Relaxed crystal structures

Fe4ZnAl3 (I4/mmm), relaxed in revTPSS:
{"group": "I4/mmm", "cell": {"a": 5.893, "c": 5.417}, "sites": [["Fe", "8f", 0.25, 0.25, 0.25], ["Zn", "2a", 0, 0, 0], ["Al", "2b", 0, 0, 0.5], ["Al", "4c", 0, 0.5, 0]]}
